Relaxed surfaces of Sn2P15Ag15N32 (I-4)

Miller indices refer to the conventional cell with roughly a = 9.9 Å, c = 15.1 Å. A slab's termination, or an adsorbate's site, needn't be the most stable one. Unless it was free, the lattice is the bulk crystal's, which may come from another functional.

A (101) slab (30 Ag, 64 N, 30 P and 4 Sn atoms), relaxed in r2SCAN with the first 58 atoms held:
128
Lattice="9.8481 0 0 -4.9241 8.985 0 0 0 29.9743" pbc="T T F"
P 2.547 1.837 11.448
P 0 6.286 11.435
P 4.924 6.309 11.45
N 1.261 2.893 11.455
N -1.22 7.387 11.47
N 3.71 7.447 11.535
N 6.801 0.358 11.93
N -0.574 4.832 11.94
N 4.36 4.852 11.938
N 1.979 0.368 11.963
N -1.239 2.285 12.334
P 0.006 3.373 12.415
P 5.012 3.387 12.363
N 1.22 6.758 12.43
N 3.748 2.314 12.459
N -3.71 6.842 12.459
P -2.417 7.872 12.482
P 2.417 7.879 12.471
Ag 2.42 4.941 13.429
Sn 0 0.445 13.494
Ag 4.924 0.499 13.53
Ag -2.405 4.988 13.477
N 5.78 3.455 13.762
N 0.552 3.395 13.976
N -1.877 7.96 14.04
N 2.945 7.995 14.036
Ag 2.454 2.024 14.511
Ag 7.394 2.007 14.537
Ag -0.019 6.486 14.504
Ag 4.94 6.514 14.518
N 3.498 4.971 15.438
P 0 3.566 15.539
N 1.239 0.115 15.645
N 6.1 0.241 15.622
Sn 4.924 3.588 15.554
N -1.207 4.67 15.589
P -2.449 7.997 15.601
P 2.377 8.11 15.588
N -0.552 2.065 16.007
N 4.069 1.892 16.147
N -3.033 6.543 16.084
N 1.735 6.708 16.126
N 1.207 4.052 16.532
P 2.365 5.24 16.531
P -0.006 0.624 16.61
P 4.836 0.582 16.644
N -1.231 8.38 16.619
N 3.663 8.538 16.553
P -2.365 5.143 16.678
N 6.35 4.034 16.869
Ag 7.428 2.18 17.643
Ag 0 6.731 17.613
Ag 4.924 6.677 17.578
Ag 2.405 2.243 17.666
N 0.574 0.771 18.137
N 3.033 5.254 18.051
N 5.488 0.777 18.156
N -1.735 5.359 18.186
Sn -4.741 8.963 6.815
N 8.802 1.534 7.264
N 3.979 1.18 7.52
N 1.481 5.612 7.529
N 6.374 5.735 7.544
N 2.043 2.974 7.831
N 4.272 7.388 7.848
N -0.391 7.51 7.817
P 4.992 0.039 7.851
N 6.848 3.109 7.926
P 2.493 4.474 7.881
P -2.483 4.585 7.895
N 6.492 0.392 8.085
P 7.595 1.646 8.22
N -0.969 4.905 8.196
N 3.984 4.772 8.255
N 1.529 0.412 8.376
P 2.646 1.531 8.397
P 0.174 6.076 8.354
P 4.998 6.105 8.357
Ag 0.1 2.962 9.205
Ag 5.013 3.055 9.307
Ag 2.629 7.644 9.345
Ag -2.406 7.622 9.36
N 8.026 1.633 9.838
N 0.639 6.19 9.931
N 5.538 6.183 9.949
N 3.186 1.748 9.956
Ag 0.079 0.211 10.171
Ag 4.924 0.25 10.524
Ag -2.495 4.803 10.547
Ag 2.445 4.774 10.543
P 7.402 1.795 11.329
N 6.157 2.876 11.264
Ag -0.026 3.801 18.678
Ag 4.945 3.787 18.749
Ag -2.474 8.288 18.674
Ag 2.43 8.357 18.707
N 8.561 1.983 19.598
P 2.453 5.405 19.579
N 1.244 6.525 19.613
N 6.191 6.47 19.649
P -0.025 0.927 19.651
P 4.883 0.882 19.688
N 3.645 1.979 19.67
P -2.415 5.37 19.709
N 1.827 3.969 20.022
N 4.313 8.421 20.035
N 6.814 3.928 20.282
N -0.597 8.408 20.29
P 2.399 2.562 20.624
N 3.761 5.805 20.598
P 4.962 7.046 20.636
N 1.181 1.443 20.657
N 6.094 1.372 20.674
P 7.404 2.391 20.738
N -1.194 5.818 20.737
P 0.08 6.917 20.764
Ag -2.512 8.616 21.611
N 2.978 2.961 22.123
Sn 4.61 4.389 22.145
N 7.987 2.224 22.242
N 5.412 7.369 22.159
Ag -0.777 4.091 22.261
N 0.659 6.89 22.27
Ag 1.78 8.721 22.362
Ag 9.304 0.448 22.484
Ag 4.516 1.389 22.608
Ag 1.755 5.034 22.571
Ag -2.707 6.075 22.673

A (100) slab (45 Ag, 96 N, 45 P and 6 Sn atoms), relaxed in r2SCAN with the first 112 atoms held:
192
Lattice="9.8481 0 0 0 15.0311 0 0 0 31.6681" pbc="T T F"
N 6.144 0.94 11.484
N 1.214 1.026 11.462
N 1.207 8.44 11.474
N 6.35 8.609 11.765
N 7.869 2.855 12.149
N 9.296 6.49 12.124
N 3.033 10.278 12.086
N 8.113 10.439 12.141
N 4.35 14.091 12.13
N 9.284 14.106 12.117
N 3.047 2.828 12.171
N 4.069 6.422 12.336
N 1.231 12.108 12.645
N 6.1 4.753 12.801
N 6.185 12.204 12.787
N 1.239 4.661 12.889
Ag 2.519 0.033 13.33
P 2.449 11.23 13.287
P 0.088 13.114 13.275
P 4.93 13.131 13.327
Ag 7.344 14.998 13.315
Ag 4.906 1.849 13.368
Ag 0.016 1.88 13.364
P 7.301 3.801 13.385
P 9.842 5.615 13.417
Ag 2.405 7.548 13.414
Ag 7.428 7.483 13.429
Ag 0.019 9.365 13.376
Ag 4.908 9.395 13.38
P 7.471 11.317 13.359
P 2.475 3.714 13.457
P 4.836 5.599 13.469
N 3.685 12.176 13.855
N 8.673 12.269 13.943
N 8.587 4.688 13.957
N 3.693 4.592 14.099
N 0.855 13.938 14.408
N 6.659 2.923 14.603
N 0.574 6.576 14.614
N 5.488 6.591 14.627
N 1.877 10.343 14.573
N 6.903 10.37 14.595
N 5.476 14.005 14.62
N 1.891 2.762 14.658
N 8.422 1.093 14.979
N 3.717 0.925 15.27
N 3.71 8.541 15.282
N 8.628 8.456 15.26
P 7.289 1.917 15.746
Sn 0 0 15.834
Ag 0 3.693 15.834
Ag 4.924 3.758 15.834
Ag 7.39 5.666 15.815
P 0 7.516 15.834
P 4.924 7.542 15.834
P 2.417 9.416 15.828
P 7.431 9.416 15.84
Ag 0 11.338 15.834
Sn 4.924 11.273 15.834
Ag 2.47 13.151 15.85
Ag 7.378 13.151 15.818
P 4.924 15.004 15.834
P 2.559 1.917 15.922
Ag 2.458 5.666 15.853
N 6.131 0.925 16.398
N 1.22 8.456 16.408
N 6.138 8.541 16.386
N 1.426 1.093 16.69
N 7.957 2.762 17.01
N 4.36 6.591 17.041
N 4.372 14.005 17.048
N 3.189 2.923 17.065
N 9.274 6.576 17.054
N 7.971 10.343 17.095
N 2.945 10.37 17.073
N 8.993 13.938 17.26
N 6.155 4.592 17.569
N 1.261 4.688 17.711
N 1.176 12.269 17.725
N 6.163 12.176 17.813
P 7.374 3.714 18.211
P 5.012 5.599 18.199
Ag 2.42 7.483 18.239
Ag 7.329 0.033 18.338
Ag 4.943 1.849 18.3
Ag 9.833 1.88 18.304
P 2.547 3.801 18.283
P 0.006 5.615 18.251
Ag 7.443 7.548 18.254
Ag 4.94 9.395 18.288
Ag 9.83 9.365 18.292
P 2.377 11.317 18.309
P 4.918 13.131 18.341
P 7.399 11.23 18.381
P 9.76 13.114 18.393
Ag 2.504 14.998 18.353
N 8.609 4.661 18.779
N 3.748 4.753 18.867
N 3.663 12.204 18.881
N 8.617 12.108 19.023
N 5.78 6.422 19.332
N 6.801 2.828 19.497
N 1.979 2.855 19.519
N 0.552 6.49 19.544
N 1.735 10.439 19.527
N 5.498 14.091 19.538
N 6.815 10.278 19.583
N 0.564 14.106 19.551
N 3.498 8.609 19.903
N 3.704 0.94 20.184
N 8.634 1.026 20.206
N 8.641 8.44 20.194
N 9.784 14.465 7.249
Ag 2.28 14.649 7.214
N 4.386 14.489 7.539
Ag 8.24 0.735 7.944
N 1.41 12.427 7.96
N 6.255 12.434 7.956
Ag 5.519 1.247 8.332
P 0.145 13.389 8.402
P 4.963 13.339 8.461
Ag 4.906 9.655 8.848
P 2.369 11.697 8.947
P 7.325 11.79 8.89
N 3.917 12.034 8.942
N 8.825 12.239 8.855
Sn 9.833 2.95 9.2
N 6.744 2.677 9.539
Ag 5.477 4.418 9.716
N 1.821 10.433 9.714
N 6.93 10.427 9.676
N 1.946 3 9.811
N 5.542 14.048 9.839
N 0.625 14.115 9.8
N 3.527 8.46 10.086
N 8.691 1.107 10.345
N 3.664 0.947 10.37
N 8.613 8.497 10.368
Sn 5.074 7.176 10.699
Ag 2.914 4.905 10.847
P 2.471 9.378 10.814
Ag 9.791 11.369 10.793
P 0.022 0.082 10.93
P 4.886 0.071 10.921
P 2.479 1.93 10.919
P 7.289 1.961 10.889
Ag 2.44 13.383 10.931
Ag 7.372 13.411 10.93
Ag 7.489 5.539 10.99
P 7.443 9.472 10.99
Ag 4.888 11.319 11.059
P 9.642 7.827 11.324
P 0.206 7.827 20.344
Ag 4.96 11.319 20.61
P 4.962 0.071 20.747
P 9.827 0.082 20.738
P 7.369 1.93 20.749
Ag 2.359 5.539 20.678
P 2.405 9.472 20.678
Ag 2.476 13.411 20.738
Ag 7.408 13.383 20.737
P 2.559 1.961 20.779
Ag 6.934 4.905 20.822
P 7.377 9.378 20.854
Ag 0.057 11.369 20.875
Sn 4.774 7.176 20.969
N 6.184 0.947 21.298
N 1.157 1.107 21.323
N 1.235 8.497 21.3
N 6.321 8.46 21.583
N 4.306 14.048 21.829
N 7.902 3 21.857
N 9.223 14.115 21.868
Ag 4.372 4.418 21.952
N 2.918 10.427 21.992
N 8.027 10.433 21.955
N 3.104 2.677 22.129
Sn 0.015 2.95 22.468
P 7.479 11.697 22.721
N 5.931 12.034 22.726
Ag 4.943 9.655 22.821
P 2.523 11.79 22.778
N 1.024 12.239 22.813
P 4.885 13.339 23.207
Ag 4.33 1.247 23.336
P 9.703 13.389 23.266
Ag 1.608 0.735 23.724
N 3.593 12.434 23.712
N 8.438 12.427 23.708
N 5.463 14.489 24.13
N 0.064 14.465 24.419
Ag 7.568 14.649 24.454

A (101) slab (30 Ag, 64 N, 30 P and 4 Sn atoms), relaxed in r2SCAN with the first 60 atoms held:
128
Lattice="9.8481 0 0 -4.9241 8.985 0 0 0 30.8942" pbc="T T F"
N 6.155 2.89 12.204
P 7.374 1.804 12.26
P 2.547 1.837 12.368
N 1.261 2.893 12.375
P 0 6.286 12.355
P 4.924 6.309 12.37
N -1.22 7.387 12.39
N 3.71 7.447 12.455
N 6.801 0.358 12.85
N 1.979 0.368 12.883
N -0.574 4.832 12.86
N 4.36 4.852 12.858
N -1.239 2.285 13.254
P 0.006 3.373 13.335
P 5.012 3.387 13.283
N 3.748 2.314 13.378
N -3.71 6.842 13.379
N 1.22 6.758 13.35
P -2.417 7.872 13.402
P 2.417 7.879 13.391
Ag 2.42 4.941 14.349
Sn 0 0.445 14.414
Ag 4.924 0.499 14.45
Ag -2.405 4.988 14.397
N 5.78 3.455 14.682
N 0.552 3.395 14.896
N -1.877 7.96 14.96
N 2.945 7.995 14.956
Ag 2.454 2.024 15.431
Ag -0.019 6.486 15.424
Ag 4.94 6.514 15.438
Ag 7.394 2.007 15.457
N 3.498 4.971 16.357
N 6.1 0.241 16.542
P 0 3.566 16.459
Sn 4.924 3.588 16.474
N -1.207 4.67 16.509
P -2.449 7.997 16.521
P 2.377 8.11 16.508
N 1.239 0.115 16.565
N -0.552 2.065 16.927
N -3.033 6.543 17.004
N 1.735 6.708 17.046
N 4.069 1.892 17.067
P -0.006 0.624 17.53
N 1.207 4.052 17.452
P 2.365 5.24 17.451
N -1.231 8.38 17.539
N 3.663 8.538 17.473
P 4.836 0.582 17.564
P -2.365 5.143 17.598
N 6.35 4.034 17.789
Ag 0 6.731 18.533
Ag 4.924 6.677 18.498
Ag 2.405 2.243 18.586
Ag 7.428 2.18 18.563
N 3.033 5.254 18.971
N 0.574 0.771 19.057
N 5.488 0.777 19.076
N -1.735 5.359 19.106
Ag 0.064 2.942 7.494
Sn -4.714 8.839 7.532
N 8.592 1.331 8.057
N 3.896 1.144 8.416
N 1.483 5.63 8.43
N 6.39 5.749 8.486
N 2.052 3.01 8.682
N -0.444 7.482 8.739
P 4.909 0.023 8.784
N 6.835 3.107 8.84
P 2.516 4.512 8.802
N 4.287 7.4 8.796
P -2.498 4.581 8.858
N -0.938 4.851 9.026
N 6.387 0.392 9.11
P 7.526 1.62 9.149
N 4.004 4.776 9.173
N 1.398 0.494 9.28
P 2.578 1.522 9.314
P 0.164 6.067 9.265
P 5.003 6.127 9.296
Ag 4.991 3.041 10.238
Ag 2.608 7.633 10.234
Ag -2.459 7.677 10.228
Ag 0.067 2.962 10.354
N 7.997 1.652 10.752
N 0.622 6.162 10.842
N 3.156 1.779 10.86
N 5.558 6.162 10.883
Ag 0.023 0.143 11.043
Ag 4.901 0.243 11.441
Ag 2.46 4.784 11.449
Ag -2.494 4.817 11.465
Ag -0.048 3.795 19.592
Ag -2.474 8.283 19.608
Ag 2.415 8.364 19.642
Ag 4.93 3.773 19.67
N 8.568 1.967 20.507
P 2.441 5.381 20.493
N 1.232 6.512 20.518
P -0.018 0.91 20.574
P 4.88 0.881 20.634
N 3.64 1.973 20.616
P -2.42 5.361 20.626
N 6.17 6.442 20.569
N 1.802 3.932 20.871
N 4.301 8.396 20.944
N 6.826 3.908 21.167
N -0.601 8.399 21.21
N 3.74 5.766 21.516
P 4.925 6.998 21.548
N 1.179 1.416 21.585
N 6.097 1.382 21.593
P 7.4 2.379 21.631
P 2.384 2.561 21.568
N -1.209 5.816 21.659
P 0.069 6.91 21.672
Ag -2.534 8.546 22.523
N 2.904 3.004 23.045
Sn 4.639 4.147 23.009
N 8.017 2.226 23.129
N 5.376 7.373 23.063
Ag -0.788 4.11 23.195
N 0.689 6.88 23.158
Ag 9.239 0.402 23.344
Ag 1.627 8.83 23.267
Ag 1.767 5.028 23.423
Ag -2.881 5.947 23.604

A (112) slab (45 Ag, 96 N, 45 P and 6 Sn atoms), relaxed in r2SCAN with the first 112 atoms held:
192
Lattice="10.2458 0 0 0 13.9274 0 0 0 32.2346" pbc="T T F"
N 2.712 2.233 12.263
N 0.214 6.528 12.308
N 7.883 9.132 12.256
N 2.777 9.193 12.341
N 5.34 13.471 12.319
N 7.883 2.219 12.352
N 0.227 13.422 12.39
N 5.219 6.56 12.676
N 2.076 4.731 12.95
N 9.822 10.802 12.855
N 4.676 3.937 13.014
N 9.752 4.005 13.032
N 7.195 4.795 12.998
N 2.159 11.698 13.009
N 7.291 11.708 12.991
N 4.748 10.914 13.084
P 8.284 10.394 13.223
Ag 3.17 13.917 13.23
Ag 8.317 0 13.347
Ag 0.596 1.736 13.291
Ag 5.697 1.751 13.271
P 3.127 3.482 13.285
P 8.19 3.533 13.325
P 0.551 5.259 13.309
Ag 3.075 6.974 13.333
Ag 8.222 6.964 13.26
Ag 0.614 8.689 13.316
Ag 5.712 8.721 13.3
P 3.166 10.446 13.322
P 0.561 12.055 13.273
P 5.748 12.214 13.291
P 5.647 5.216 13.425
N 8.112 9.922 14.802
N 0.252 12.314 14.819
N 2.974 3.027 14.85
N 7.94 3.125 14.886
N 0.401 5.695 14.884
N 3.05 9.977 14.917
N 5.596 12.721 14.86
N 5.533 5.579 15.029
N 2.678 0.403 15.417
N 9.95 1.613 15.41
N 7.526 0.506 15.571
N 5.049 1.384 15.552
N 2.332 7.42 15.566
N 7.443 7.399 15.563
N 4.884 8.17 15.628
N 10.026 8.232 15.553
P 5.969 0.069 15.849
P 3.458 1.747 15.787
P 8.432 1.872 15.836
Ag 3.309 5.213 15.849
P 8.467 8.668 15.823
Sn 0.78 0 15.858
Ag 5.903 3.482 15.858
Ag 0.811 3.552 15.872
Ag 8.479 5.239 15.885
P 5.9 6.895 15.925
P 0.78 6.964 15.858
P 3.332 8.677 15.899
Ag 0.797 10.375 15.887
Sn 5.903 10.446 15.858
Ag 3.338 12.17 15.862
Ag 8.452 12.192 15.869
N 3.15 2.168 17.364
N 8.29 2.23 17.449
N 0.607 6.507 17.427
N 8.225 9.197 17.371
N 5.727 13.492 17.416
N 5.74 6.458 17.498
N 3.15 9.183 17.46
N 0.486 13.524 17.784
N 5.089 3.838 17.963
N 2.558 4.745 18.099
N 7.672 4.734 18.117
N 10.188 10.9 18.122
N 5.019 10.969 18.14
N 7.589 11.694 18.058
N 2.462 11.759 18.106
N 0.015 3.95 18.193
P 3.551 3.431 18.331
Ag 8.683 6.953 18.338
Ag 3.489 0 18.368
Ag 8.587 0.011 18.441
Ag 6.126 1.725 18.424
Ag 0.979 1.758 18.408
P 8.679 3.482 18.43
P 6.074 5.092 18.381
P 1.015 5.25 18.399
Ag 0.964 8.715 18.38
Ag 6.109 8.699 18.399
P 8.64 10.446 18.393
P 3.457 10.497 18.433
P 6.063 12.223 18.417
Ag 3.584 6.964 18.456
P 0.914 12.18 18.534
N 3.379 2.958 19.91
N 5.765 5.351 19.927
N 8.563 3.014 20.025
N 0.863 5.757 19.968
N 8.487 9.991 19.958
N 3.207 10.089 19.994
N 5.913 12.659 19.992
N 0.8 12.543 20.137
N 8.191 7.367 20.525
N 5.217 8.577 20.518
N 2.71 0.435 20.671
N 7.844 0.456 20.674
N 0.151 1.206 20.736
N 5.293 1.268 20.661
N 2.793 7.469 20.679
N 0.316 8.348 20.66
Ag 3.022 13.736 7.103
N 5.284 13.562 7.192
Ag 7.768 0.011 7.369
N 9.981 13.747 7.463
N 6.835 11.641 7.967
N 1.706 11.985 7.968
N 4.244 11.113 8.093
N 9.46 11.068 8.105
Ag 0.992 1.433 8.168
Ag 4.986 1.526 8.194
P 5.378 12.368 8.247
P 0.108 12.447 8.296
Ag 5.301 9.072 8.369
P 8.008 10.868 8.649
P 2.768 11.064 8.684
N 2.146 2.894 9.711
N 7.604 9.719 9.652
N 2.321 9.984 9.753
N 8.402 3.191 9.869
N 0.079 5.551 9.854
N 5.245 12.733 9.88
N 10.227 12.646 9.954
Ag 2.925 5.183 10.08
Ag 7.888 5.219 10.125
N 4.418 8.44 10.323
N 7.098 0.676 10.399
N 4.499 1.459 10.438
Sn 0.199 3.557 10.405
N 7.254 7.227 10.389
N 9.725 8.199 10.418
N 2.015 0.35 10.541
Ag 5.363 3.738 10.485
N 1.989 7.371 10.465
Sn 5.312 6.603 10.629
Ag 0.228 10.366 10.639
N 9.791 1.325 10.667
P 2.845 1.756 10.726
P 0.426 6.894 10.729
P 8.157 8.504 10.696
P 2.888 8.71 10.728
P 5.578 0.156 10.764
P 8.195 1.854 10.798
Ag 5.537 10.448 10.847
Ag 3.132 12.309 10.846
Ag 8.093 12.408 10.815
P 0.458 13.909 10.863
P 1.294 7.195 20.404
Ag 3.72 12.255 20.845
P 3.732 1.711 20.943
Ag 8.832 5.161 20.922
P 8.931 8.709 20.906
Ag 8.813 12.261 20.95
P 6.29 0.011 20.979
Ag 3.761 5.045 20.986
P 3.724 8.876 20.955
Ag 6.372 10.464 20.997
P 1.166 13.904 20.984
P 8.864 1.731 21.05
Ag 6.374 3.477 21.092
Ag 1.197 10.509 21.186
Sn 6.273 6.882 21.337
Sn 1.541 3.219 21.993
N 3.357 2.254 22.425
N 8.753 9.233 22.43
N 3.334 9.404 22.464
N 0.992 13.438 22.535
N 8.845 2.21 22.594
N 6.032 13.554 22.567
P 9.08 10.687 22.965
P 3.82 10.792 23.057
N 5.369 11.036 23.09
N 7.971 11.767 23.201
Ag 6.927 1.601 23.35
N 0.356 10.925 23.363
Ag 3.755 0.24 23.472
P 6.4 12.29 23.64
N 2.832 11.861 23.708
P 1.206 12.308 23.698
Ag 9.905 0.73 23.766
N 0.711 13.235 24.896

A (110) slab (30 Ag, 64 N, 30 P and 4 Sn atoms), relaxed in r2SCAN with the first 52 atoms held:
128
Lattice="10.2458 0 0 -0.7799 10.2161 0 0 0 28.4298" pbc="T T F"
N 2.305 9.244 11.544
N 7.272 9.209 11.642
N 7.647 4.053 11.711
N 2.463 4.167 11.656
N 2.736 1.592 12.44
N 7.534 6.622 12.436
N 7.876 1.506 12.501
N 2.363 6.71 12.45
P 1.814 10.195 12.797
Ag 4.899 2.567 12.945
Ag 10.047 2.551 12.912
Ag 4.549 7.63 12.918
Ag 9.65 7.649 12.934
P 6.787 10.146 12.922
P 2.181 5.149 12.956
P 7.291 5.073 12.965
N 0.296 9.769 13.056
N 5.197 9.911 13.285
N 5.733 4.804 13.401
N 0.628 4.878 13.463
N 3.181 4.816 14.213
N 8.315 4.814 14.234
N 2.72 9.929 14.164
N 7.567 9.776 14.266
P 4.276 10.208 14.6
Sn 0 0 14.669
Ag 7.537 2.51 14.669
Ag 2.438 2.583 14.659
P 4.733 5.108 14.669
P -0.387 5.175 14.738
Ag 7.076 7.588 14.68
Ag 1.929 7.706 14.669
N 5.299 1.559 15.105
N 0.294 1.926 15.073
N 4.906 6.677 15.126
N -0.227 6.748 15.175
N 5.112 4.134 15.938
N 4.65 9.218 15.876
N -0.02 4.28 16.054
N -0.252 9.177 16.282
Ag 2.574 0.012 16.405
Ag 7.687 0.004 16.427
P 4.962 2.56 16.374
P -0.134 2.676 16.417
Ag 2.204 5.1 16.42
Ag 7.279 5.136 16.394
P 4.498 7.65 16.383
P -0.561 7.631 16.541
N 8.563 2.248 16.838
N 3.437 2.2 16.902
N 2.955 7.349 16.888
N 8.087 7.367 16.899
Ag 0.956 10.037 6.543
N 3 9.642 7.042
N 8.276 4.787 7.221
Ag 6.814 6.404 7.286
Sn 4.209 4.978 7.455
Ag 1.987 7.608 7.635
Ag 7.341 2.662 7.747
P 9.207 10.202 7.856
N 4.863 6.877 8.019
P 4.725 0.02 8.109
P 9.528 5.161 8.055
N 0.116 1.537 8.229
N 5.214 1.551 8.216
N -0.169 6.672 8.226
Ag 6.923 9.827 8.404
N 0.172 4.084 8.865
N 5.125 4.065 9.089
N -0.328 9.243 9.098
N 4.85 9.288 9.082
Ag 2.49 0.149 9.384
P 10.038 2.512 9.438
Ag 2.194 5.144 9.386
P 4.622 7.644 9.398
P 4.893 2.527 9.524
P -0.551 7.689 9.495
Ag 7.157 5.014 9.607
N 3.311 2.256 9.924
N 8.48 2.36 9.923
N 3.04 7.313 9.867
N 8.172 7.314 9.947
N 5.591 7.295 10.697
N 0.501 7.351 10.735
N 5.918 2.16 10.79
N 0.757 2.333 10.771
Ag 10.123 0.01 11.145
P 2.061 7.681 11.147
P 7.474 2.463 11.211
P 2.338 2.568 11.19
Ag 4.689 5.077 11.176
P 7.125 7.658 11.171
Ag 4.376 10.207 11.16
Sn 9.845 5.092 11.308
N 5.979 2.237 17.619
N 5.478 7.377 17.65
N 0.827 2.328 17.734
N 0.411 7.169 17.796
P 2.394 2.476 18.13
P 7.544 2.531 18.078
P 7.021 7.694 18.13
Ag 4.72 5.242 18.214
P 1.957 7.502 18.185
Sn 4.767 0.235 18.298
Ag 9.734 5.216 18.317
N 7.757 4.134 18.513
Ag 9.418 10.067 18.476
N 2.766 4.003 18.62
N 2.207 9.091 18.646
N 7.192 9.27 18.568
N 2.84 1.338 19.236
N 7.943 1.598 19.333
N 7.285 6.625 19.402
P 6.815 5.073 19.487
N 2.312 6.534 19.451
P 1.363 10.121 19.64
P 2.094 5.006 19.665
P 7.41 0.087 19.844
N 5.789 0.14 20.007
Ag 9.797 2.503 20.134
N 5.781 4.524 20.485
Ag 5.582 2.371 20.617
N 0.86 4.221 20.577
N 0.964 9.71 21.066
N 1.956 4.419 21.247
Ag 7.068 7.846 21.261
N 7.22 9.993 21.286
Ag 9.245 10.02 21.27
